Relaxed crystal structures

TiTc2O6 (P-31m), relaxed in r2SCAN+U:
{"group": "P-31m", "cell": {"a": 4.866, "c": 4.609}, "sites": [["Tc", "2c", "1/3", "2/3", 0], ["Ti", "1b", 0, 0, 0.5], ["O", "6k", 0.3252, 0, 0.2492]]}

TiTc2O6 (P-31m), no spin, relaxed in r2SCAN+U:
{"group": "P-31m", "cell": {"a": 4.702, "c": 4.818}, "sites": [["Tc", "2c", "1/3", "2/3", 0], ["Ti", "1b", 0, 0, 0.5], ["O", "6k", 0.3236, 0, 0.25]]}

Ti2TcO6 (P-31m), relaxed in r2SCAN+U:
{"group": "P-31m", "cell": {"a": 4.926, "c": 8.884}, "sites": [["Tc", "2c", "1/3", "2/3", 0], ["Ti", "2d", "1/3", "2/3", 0.5], ["Ti", "2e", 0, 0, 0.2567], ["O", "6k", 0.3236, 0, 0.1265], ["O", "6k", 0.6656, 0, 0.3811]]}

TiTaMoO6 (P-31m), relaxed in r2SCAN+U:
{"group": "P-31m", "cell": {"a": 5.041, "c": 9.079}, "sites": [["Mo", "2c", "1/3", "2/3", 0], ["Ti", "2d", "1/3", "2/3", 0.5], ["Ta", "2e", 0, 0, 0.2498], ["O", "6k", 0.3172, 0, 0.1337], ["O", "6k", 0.6626, 0, 0.3857]]}

TiTaMoO6 (P-31m), relaxed in r2SCAN+U:
{"group": "P-31m", "cell": {"a": 5.112, "c": 8.9}, "sites": [["Mo", "2c", "1/3", "2/3", 0], ["Ti", "2d", "1/3", "2/3", 0.5], ["Ta", "2e", 0, 0, 0.2483], ["O", "6k", 0.3166, 0, 0.1317], ["O", "6k", 0.6624, 0, 0.385]]}

TiTaWO6 (P1), relaxed in r2SCAN+U:
{"group": "P1", "cell": {"a": 4.984, "b": 4.991, "c": 9.136, "alpha": 89.53, "beta": 89.97, "gamma": 61.04}, "sites": [["Ti", "1a", 0, 0, 0], ["Ti", "1a", 0.3188, 0.368, 0.9996], ["Ta", "1a", 0.6466, 0.6921, 0.758], ["Ta", "1a", 0.6732, 0.6798, 0.2418], ["W", "1a", 0.3204, 0.3345, 0.4994], ["W", "1a", 0.999, 0.0288, 0.5001], ["O", "1a", 0.3258, 0.0116, 0.8823], ["O", "1a", 0.3307, 0.6883, 0.623], ["O", "1a", 0.3361, 0.6766, 0.123], ["O", "1a", 0.3464, 0.987, 0.3645], ["O", "1a", 0.6515, 0.3566, 0.8836], ["O", "1a", 0.6637, 0.0098, 0.1154], ["O", "1a", 0.6683, 0.9985, 0.6305], ["O", "1a", 0.6706, 0.3518, 0.3729], ["O", "1a", 0.9652, 0.3606, 0.6334], ["O", "1a", 0.9802, 0.695, 0.3732], ["O", "1a", 0.9891, 0.6776, 0.8757], ["O", "1a", 0.9946, 0.3527, 0.1174]]}
